Relaxed surfaces of MoTe2As2 (R-3m)

Miller indices refer to the conventional cell with roughly a = 3.6 Å, c = 69.0 Å. A slab's termination, or an adsorbate's site, needn't be the most stable one. Unless it was free, the lattice is the bulk crystal's, which may come from another functional.

A (0001) slab (4 As, 2 Mo and 4 Te atoms), relaxed in r2SCAN+rVV10:
10
Lattice="3.5639 0 0 -1.7819 3.0864 0 0 0 34.6062" pbc="T T F"
As 0 0 7.29
As 0 2.058 8.659
Te 1.782 1.029 11.982
Mo 0 2.058 13.768
Te 1.782 1.029 15.554
Te 0 2.058 19.052
Mo 1.782 1.029 20.838
Te 0 2.058 22.625
As 1.782 1.029 25.947
As 0 0 27.316

A (0001) slab (4 As, 2 Mo and 4 Te atoms), relaxed in r2SCAN+rVV10:
10
Lattice="3.5639 0 0 -1.7819 3.0864 0 0 0 34.4257" pbc="T T F"
Te 0 0 7.31
Mo 0 2.058 9.094
Te 0 0 10.881
As 0 2.058 14.195
As 1.782 1.029 15.563
As 0 0 18.862
As 0 2.058 20.231
Te 1.782 1.029 23.545
Mo 0 2.058 25.332
Te 1.782 1.029 27.116
